Relaxed structures from a DFT study of As on Si's site at the 30° Shockley partial in Si (Fd-3m)

They can include metastable forms and reference structures, such as a clean host or a free molecule. Learned potentials proposed many of the starting structures, and made any amorphous part.

The defect in the dipole's cell (AsSi575, net moment 1 μB), relaxed in r2SCAN:
576
Lattice="20.5541 -18.8822 0.9265 19.5229 18.8822 -0.7957 0 0 15.3992" pbc="T T T"
Si 11.993 9.027 -0.316
Si 27.566 9.827 -0.268
Si 16.499 5.889 -0.154
Si 25.378 6.678 -0.185
Si 25.36 9.026 -0.19
Si 14.233 9.808 -0.203
Si 14.259 12.176 -0.181
Si 21.015 2.744 -0.052
Si 16.55 3.533 -0.087
Si 23.221 3.537 -0.081
Si 23.169 5.889 -0.133
Si 18.724 6.669 -0.128
Si 18.706 9.025 -0.142
Si 20.929 9.809 -0.138
Si 20.938 12.165 -0.108
Si 16.5 12.953 -0.117
Si 23.157 12.951 -0.134
Si 23.192 15.307 -0.066
Si 16.559 15.312 -0.043
Si 18.8 16.107 -0.018
Si 12.381 -0.411 0.141
Si 18.916 -0.396 0.081
Si 14.553 0.389 0.069
Si 21.12 0.391 0.059
Si 12.424 -2.778 0.267
Si 25.762 -2.746 0.253
Si 28.088 -6.663 0.405
Si 10.289 -6.033 0.435
Si 10.285 -3.725 0.437
Si 30.335 -3.446 0.442
Si 30.322 -5.841 0.515
Si 8.048 -6.724 0.554
Si 5.877 -2.773 0.671
Si 32.604 -2.726 0.829
Si 5.951 -0.392 0.849
Si 3.786 0.41 0.941
Si 39.548 -0.407 1.067
Si 37.357 0.4 1.118
Si 4.064 2.765 1.163
Si 6.333 3.53 1.244
Si 32.818 -0.387 1.272
Si 6.378 5.894 1.321
Si 33.111 3.604 1.429
Si 33.129 5.946 1.477
Si 8.628 6.646 1.52
Si 30.892 2.881 1.642
Si 28.699 6.721 1.604
Si 28.688 9.059 1.628
Si 10.877 9.835 1.583
Si 9.186 -0.623 1.717
Si 10.951 2.693 1.68
Si 13.136 5.878 1.681
Si 26.5 5.909 1.729
Si 15.357 9.029 1.735
Si 24.251 9.802 1.746
Si 24.34 2.753 1.844
Si 13.174 3.516 1.762
Si 26.534 3.557 1.778
Si 19.84 5.883 1.806
Si 15.367 6.668 1.756
Si 22.057 6.668 1.794
Si 22.036 9.02 1.783
Si 17.589 9.81 1.781
Si 17.606 12.169 1.811
Si 24.253 12.151 1.773
Si 19.835 12.954 1.827
As 28.811 -0.385 1.925
Si 24.472 0.401 1.935
Si 17.678 2.745 1.86
Si 19.895 3.529 1.864
Si 19.886 15.311 1.9
Si 22.111 16.108 1.883
Si 15.599 -0.399 2.043
Si 22.269 -0.399 1.976
Si 11.247 0.367 2.038
Si 17.804 0.393 2.004
Si 17.964 -16.114 2.093
Si 20.19 -15.317 2.078
Si 20.18 -3.534 2.115
Si 15.728 -2.753 2.131
Si 22.398 -2.751 2.122
Si 20.241 -12.96 2.151
Si 15.82 -12.158 2.203
Si 22.471 -12.176 2.169
Si 15.822 -9.808 2.229
Si 22.489 -9.816 2.199
Si 18.039 -9.025 2.194
Si 24.723 -9.04 2.249
Si 18.017 -6.672 2.182
Si 24.711 -6.676 2.228
Si 13.572 -5.904 2.243
Si 20.235 -5.888 2.173
Si 13.529 -3.551 2.194
Si 26.889 -3.532 2.226
Si 11.388 -9.062 2.347
Si 26.948 -5.896 2.307
Si 9.17 -2.883 2.328
Si 29.136 -2.782 2.328
Si 30.918 0.625 2.284
Si 29.202 -9.854 2.405
Si 11.376 -6.724 2.371
Si 31.452 -6.665 2.47
Si 6.942 -5.955 2.499
Si 6.961 -3.616 2.546
Si 33.7 -5.91 2.662
Si 33.746 -3.546 2.739
Si 7.256 0.366 2.698
Si 36.012 -2.773 2.815
Si 2.715 -0.405 2.859
Si 0.524 0.4 2.911
Si 36.28 -0.417 3.033
Si 34.114 0.389 3.129
Si 7.478 2.706 3.152
Si 34.198 2.769 3.306
Si 32.028 6.719 3.421
Si 9.749 3.432 3.537
Si 29.793 3.722 3.541
Si 9.754 5.823 3.478
Si 29.787 6.031 3.54
Si 11.993 9.027 3.536
Si 11.989 6.647 3.58
Si 14.231 9.812 3.649
Si 27.581 9.812 3.582
Si 14.318 2.736 3.728
Si 27.652 2.785 3.696
Si 16.493 5.884 3.698
Si 23.179 5.887 3.716
Si 18.719 6.667 3.724
Si 25.389 6.679 3.665
Si 18.705 9.024 3.708
Si 25.366 9.028 3.66
Si 20.928 9.809 3.712
Si 14.253 12.181 3.676
Si 20.944 12.166 3.74
Si 16.494 12.955 3.739
Si 23.166 12.953 3.714
Si 21.023 2.744 3.796
Si 16.543 3.526 3.765
Si 23.229 3.534 3.77
Si 16.546 15.314 3.817
Si 23.214 15.31 3.779
Si 18.786 16.108 3.838
Si 18.957 -0.395 3.92
Si 25.514 -0.409 3.899
Si 21.161 0.392 3.898
Si 27.677 0.423 3.886
Si 21.275 -16.114 3.996
Si 16.884 -15.311 4.042
Si 23.518 -15.321 4.022
Si 19.059 -2.748 4.03
Si 12.228 -0.428 4.048
Si 14.441 0.386 3.95
Si 16.917 -12.955 4.11
Si 23.576 -12.961 4.097
Si 19.137 -12.17 4.085
Si 19.146 -9.813 4.115
Si 21.371 -9.032 4.12
Si 21.352 -6.675 4.106
Si 16.905 -5.89 4.107
Si 23.579 -5.898 4.137
Si 16.851 -3.538 4.055
Si 23.524 -3.542 4.07
Si 12.417 -2.774 4.124
Si 25.746 -2.751 4.118
Si 25.82 -12.189 4.164
Si 12.509 -9.831 4.243
Si 25.845 -9.821 4.187
Si 14.714 -9.027 4.164
Si 14.694 -6.678 4.156
Si 28.086 -9.045 4.304
Si 28.093 -6.666 4.259
Si 10.245 -5.913 4.292
Si 10.226 -3.552 4.3
Si 30.359 -3.472 4.319
Si 8.046 -6.723 4.406
Si 30.333 -5.859 4.362
Si 5.917 -2.791 4.513
Si 6.131 -0.429 4.637
Si 32.637 -2.737 4.661
Si 3.923 0.393 4.744
Si 30.929 0.606 4.733
Si 32.984 -0.405 5.028
Si 39.487 -0.406 4.954
Si 37.292 0.398 5.018
Si 4.083 2.756 5.003
Si 6.347 3.519 5.078
Si 6.387 5.887 5.162
Si 33.133 3.615 5.252
Si 33.139 5.953 5.323
Si 30.932 2.865 5.371
Si 8.633 6.644 5.366
Si 10.877 9.834 5.437
Si 10.923 2.68 5.546
Si 13.127 5.868 5.535
Si 28.695 6.724 5.503
Si 28.687 9.061 5.502
Si 13.159 3.501 5.617
Si 26.536 3.545 5.632
Si 26.499 5.9 5.584
Si 15.36 6.66 5.607
Si 22.059 6.666 5.641
Si 15.355 9.023 5.584
Si 22.035 9.018 5.631
Si 17.588 9.805 5.63
Si 24.25 9.8 5.596
Si 24.248 12.148 5.627
Si 28.988 -0.374 5.7
Si 17.683 2.746 5.706
Si 24.339 2.747 5.701
Si 19.898 3.529 5.711
Si 19.843 5.883 5.653
Si 17.61 12.165 5.658
Si 19.839 12.954 5.673
Si 19.893 15.311 5.742
Si 22.121 16.109 5.722
Si 15.633 -0.4 5.848
Si 17.829 0.394 5.825
Si 24.448 0.395 5.83
Si 20.181 -15.317 5.935
Si 22.251 -0.402 5.851
Si 17.952 -16.115 5.953
Si 20.235 -12.959 6.004
Si 15.827 -12.153 6.049
Si 22.466 -12.173 6.021
Si 22.488 -9.813 6.05
Si 18.04 -9.023 6.045
Si 18.016 -6.671 6.035
Si 20.233 -5.889 6.025
Si 13.536 -3.555 6.042
Si 20.177 -3.535 5.968
Si 15.733 -2.753 5.972
Si 22.394 -2.753 5.976
Si 11.091 0.348 5.989
Si 15.824 -9.804 6.08
Si 24.723 -9.035 6.1
Si 24.716 -6.672 6.077
Si 13.577 -5.907 6.086
Si 26.919 -3.519 6.073
Si 11.388 -9.066 6.172
Si 11.38 -6.729 6.172
Si 26.952 -5.885 6.155
Si 29.155 -2.703 6.152
Si 29.203 -9.857 6.255
Si 31.449 -6.668 6.329
Si 9.144 -2.872 6.306
Si 6.935 -5.958 6.353
Si 6.943 -3.621 6.425
Si 33.692 -5.902 6.522
Si 33.733 -3.534 6.608
Si 35.994 -2.765 6.677
Si 2.775 -0.403 6.655
Si 0.581 0.4 6.719
Si 7.09 0.394 6.652
Si 36.15 -0.4 6.932
Si 9.142 -0.62 6.962
Si 33.944 0.424 7.042
Si 7.449 2.724 7.023
Si 34.158 2.786 7.164
Si 9.747 5.828 7.333
Si 32.03 6.719 7.27
Si 9.734 3.441 7.394
Si 29.847 3.546 7.375
Si 29.83 5.908 7.382
Si 11.985 6.646 7.432
Si 11.993 9.024 7.387
Si 27.566 9.826 7.432
Si 27.657 2.767 7.548
Si 16.499 5.888 7.546
Si 25.381 6.671 7.515
Si 25.362 9.021 7.509
Si 14.232 9.808 7.497
Si 14.259 12.175 7.52
Si 27.839 0.422 7.633
Si 14.331 2.736 7.574
Si 21.017 2.742 7.648
Si 16.55 3.532 7.613
Si 23.223 3.532 7.621
Si 23.171 5.884 7.567
Si 18.724 6.669 7.572
Si 18.705 9.025 7.558
Si 20.928 9.809 7.561
Si 20.938 12.165 7.592
Si 16.5 12.953 7.583
Si 23.157 12.952 7.565
Si 23.192 15.308 7.633
Si 25.631 -0.399 7.729
Si 16.559 15.312 7.658
Si 18.8 16.108 7.682
Si 21.288 -16.114 7.839
Si 12.381 -0.411 7.841
Si 18.918 -0.397 7.779
Si 14.553 0.389 7.769
Si 21.123 0.389 7.758
Si 16.861 -15.315 7.898
Si 23.529 -15.323 7.862
Si 23.582 -12.964 7.94
Si 19.132 -12.172 7.937
Si 16.843 -3.536 7.907
Si 23.534 -3.537 7.917
Si 19.052 -2.749 7.881
Si 16.909 -12.957 7.962
Si 25.825 -12.195 8.007
Si 19.147 -9.814 7.965
Si 25.847 -9.826 8.034
Si 14.709 -9.031 8.015
Si 21.371 -9.031 7.971
Si 14.684 -6.681 8.009
Si 21.357 -6.674 7.956
Si 16.895 -5.889 7.959
Si 23.584 -5.894 7.985
Si 12.424 -2.778 7.967
Si 25.759 -2.747 7.958
Si 12.494 -9.816 8.093
Si 28.09 -6.665 8.109
Si 10.289 -6.033 8.134
Si 10.285 -3.725 8.136
Si 28.086 -9.044 8.152
Si 30.324 -5.842 8.212
Si 30.331 -3.452 8.157
Si 8.048 -6.724 8.254
Si 5.876 -2.772 8.37
Si 32.599 -2.717 8.53
Si 5.95 -0.391 8.549
Si 3.785 0.41 8.64
Si 39.549 -0.407 8.765
Si 37.358 0.399 8.817
Si 4.064 2.765 8.863
Si 6.333 3.53 8.944
Si 32.82 -0.375 8.979
Si 6.378 5.894 9.021
Si 33.114 3.612 9.13
Si 33.134 5.95 9.177
Si 8.627 6.646 9.22
Si 30.905 2.877 9.346
Si 28.699 6.72 9.303
Si 28.688 9.058 9.327
Si 10.876 9.838 9.284
Si 9.186 -0.623 9.417
Si 10.951 2.693 9.38
Si 13.136 5.877 9.382
Si 26.503 5.901 9.429
Si 15.357 9.029 9.435
Si 24.251 9.803 9.443
Si 24.347 2.747 9.545
Si 13.174 3.515 9.463
Si 26.543 3.548 9.478
Si 19.841 5.882 9.505
Si 15.367 6.667 9.456
Si 22.058 6.667 9.493
Si 22.036 9.019 9.482
Si 17.588 9.81 9.48
Si 17.606 12.169 9.511
Si 24.253 12.151 9.471
Si 19.835 12.955 9.526
Si 28.83 -0.38 9.641
Si 24.476 0.394 9.635
Si 17.679 2.744 9.56
Si 19.895 3.528 9.563
Si 19.886 15.312 9.599
Si 22.111 16.109 9.582
Si 15.6 -0.399 9.742
Si 22.272 -0.4 9.675
Si 11.247 0.367 9.738
Si 17.806 0.392 9.703
Si 17.964 -16.114 9.794
Si 20.19 -15.318 9.778
Si 20.181 -3.534 9.815
Si 15.729 -2.753 9.83
Si 22.398 -2.751 9.821
Si 20.24 -12.961 9.851
Si 15.823 -12.154 9.903
Si 22.471 -12.177 9.868
Si 15.823 -9.806 9.929
Si 22.488 -9.818 9.899
Si 18.04 -9.024 9.893
Si 24.721 -9.041 9.947
Si 18.018 -6.671 9.881
Si 24.71 -6.679 9.926
Si 13.572 -5.904 9.943
Si 20.235 -5.888 9.872
Si 13.53 -3.551 9.893
Si 26.904 -3.53 9.923
Si 11.388 -9.062 10.047
Si 26.942 -5.892 10.005
Si 9.17 -2.883 10.028
Si 29.126 -2.706 10.009
Si 30.889 0.616 9.954
Si 29.202 -9.854 10.105
Si 11.376 -6.724 10.07
Si 31.451 -6.662 10.169
Si 6.942 -5.955 10.198
Si 6.961 -3.616 10.245
Si 33.699 -5.907 10.361
Si 33.745 -3.542 10.436
Si 7.255 0.366 10.397
Si 36.012 -2.773 10.516
Si 2.714 -0.405 10.559
Si 0.523 0.401 10.611
Si 36.288 -0.418 10.736
Si 34.125 0.386 10.826
Si 7.478 2.706 10.852
Si 34.199 2.767 11.004
Si 32.028 6.72 11.121
Si 9.749 3.432 11.237
Si 29.789 3.722 11.235
Si 9.754 5.823 11.178
Si 29.788 6.03 11.239
Si 11.992 9.029 11.236
Si 11.988 6.648 11.28
Si 14.23 9.813 11.349
Si 27.581 9.813 11.28
Si 14.318 2.735 11.428
Si 27.65 2.776 11.404
Si 16.494 5.884 11.397
Si 23.179 5.887 11.415
Si 18.719 6.667 11.422
Si 25.388 6.683 11.359
Si 18.705 9.024 11.407
Si 25.366 9.031 11.357
Si 20.929 9.81 11.41
Si 14.252 12.182 11.373
Si 20.944 12.167 11.439
Si 16.494 12.955 11.439
Si 23.166 12.953 11.413
Si 27.691 0.41 11.535
Si 21.024 2.745 11.496
Si 16.543 3.526 11.465
Si 23.231 3.534 11.466
Si 16.546 15.314 11.516
Si 23.214 15.31 11.478
Si 18.786 16.108 11.538
Si 18.958 -0.394 11.62
Si 25.523 -0.399 11.606
Si 14.442 0.386 11.65
Si 21.162 0.393 11.597
Si 21.275 -16.114 11.696
Si 16.883 -15.311 11.742
Si 23.518 -15.321 11.722
Si 19.06 -2.748 11.729
Si 12.229 -0.428 11.747
Si 16.918 -12.955 11.81
Si 23.576 -12.961 11.796
Si 19.138 -12.17 11.785
Si 19.147 -9.813 11.815
Si 21.371 -9.031 11.82
Si 21.352 -6.675 11.806
Si 16.906 -5.89 11.807
Si 23.578 -5.897 11.835
Si 16.852 -3.537 11.755
Si 23.526 -3.541 11.769
Si 12.417 -2.774 11.824
Si 25.746 -2.745 11.808
Si 25.819 -12.188 11.863
Si 12.51 -9.83 11.942
Si 25.845 -9.82 11.886
Si 14.715 -9.026 11.864
Si 14.695 -6.677 11.856
Si 28.086 -9.042 12.003
Si 28.093 -6.662 11.955
Si 10.245 -5.913 11.992
Si 10.226 -3.552 12
Si 30.345 -3.454 11.993
Si 8.046 -6.723 12.105
Si 30.33 -5.842 12.056
Si 5.917 -2.791 12.213
Si 6.13 -0.429 12.336
Si 32.629 -2.735 12.357
Si 3.922 0.393 12.444
Si 30.94 0.616 12.408
Si 32.985 -0.405 12.722
Si 39.489 -0.406 12.656
Si 37.296 0.398 12.72
Si 4.083 2.756 12.702
Si 6.347 3.519 12.778
Si 33.134 3.617 12.949
Si 6.387 5.888 12.862
Si 33.141 5.954 13.021
Si 30.934 2.868 13.062
Si 8.633 6.645 13.065
Si 10.875 9.841 13.135
Si 10.923 2.68 13.245
Si 13.127 5.867 13.234
Si 28.695 6.727 13.2
Si 28.688 9.063 13.202
Si 13.159 3.5 13.316
Si 26.53 3.565 13.317
Si 26.494 5.915 13.282
Si 15.361 6.66 13.306
Si 22.059 6.668 13.339
Si 15.355 9.023 13.283
Si 22.035 9.02 13.33
Si 17.588 9.805 13.329
Si 24.25 9.801 13.294
Si 24.248 12.149 13.326
Si 28.996 -0.362 13.379
Si 17.683 2.746 13.406
Si 24.339 2.752 13.401
Si 19.898 3.53 13.409
Si 19.843 5.884 13.352
Si 17.61 12.165 13.357
Si 19.839 12.953 13.373
Si 19.893 15.311 13.442
Si 22.121 16.109 13.422
Si 15.633 -0.4 13.547
Si 17.829 0.394 13.524
Si 24.445 0.4 13.523
Si 20.182 -15.317 13.635
Si 22.249 -0.399 13.554
Si 17.953 -16.115 13.653
Si 20.236 -12.959 13.704
Si 15.828 -12.151 13.748
Si 22.466 -12.172 13.721
Si 22.488 -9.813 13.749
Si 18.041 -9.022 13.745
Si 18.017 -6.67 13.735
Si 20.234 -5.888 13.725
Si 13.536 -3.554 13.742
Si 20.179 -3.534 13.668
Si 15.734 -2.753 13.672
Si 22.395 -2.751 13.674
Si 11.092 0.348 13.688
Si 15.825 -9.803 13.779
Si 24.723 -9.033 13.799
Si 24.716 -6.67 13.775
Si 13.578 -5.907 13.785
Si 26.917 -3.514 13.764
Si 29.151 -2.69 13.84
Si 11.388 -9.065 13.871
Si 11.38 -6.728 13.871
Si 26.951 -5.881 13.85
Si 29.203 -9.855 13.953
Si 31.445 -6.657 14.023
Si 9.144 -2.872 14.006
Si 6.936 -5.958 14.053
Si 6.943 -3.621 14.124
Si 33.691 -5.901 14.22
Si 33.733 -3.533 14.298
Si 35.994 -2.765 14.376
Si 2.776 -0.404 14.356
Si 0.583 0.4 14.421
Si 7.091 0.394 14.351
Si 36.15 -0.401 14.632
Si 9.142 -0.62 14.661
Si 33.941 0.423 14.735
Si 7.449 2.724 14.722
Si 34.157 2.784 14.861
Si 9.746 5.829 15.032
Si 32.031 6.721 14.968
Si 9.734 3.441 15.093
Si 29.85 3.554 15.063
Si 29.831 5.915 15.081
Si 11.985 6.647 15.13
Si 27.65 2.809 15.24
Si 27.801 0.472 15.256
Si 14.331 2.736 15.274
Si 25.618 -0.399 15.429
Si 21.289 -16.114 15.538
Si 16.861 -15.316 15.597
Si 23.53 -15.323 15.562
Si 23.582 -12.963 15.64
Si 19.132 -12.172 15.637
Si 16.843 -3.536 15.606
Si 23.533 -3.533 15.618
Si 19.051 -2.749 15.581
Si 16.909 -12.958 15.662
Si 25.825 -12.194 15.707
Si 19.147 -9.814 15.665
Si 25.847 -9.824 15.733
Si 14.709 -9.03 15.714
Si 21.372 -9.03 15.671
Si 14.684 -6.681 15.709
Si 21.358 -6.672 15.655
Si 16.896 -5.889 15.659
Si 23.586 -5.891 15.684
Si 12.495 -9.815 15.793
Si 28.086 -9.043 15.851
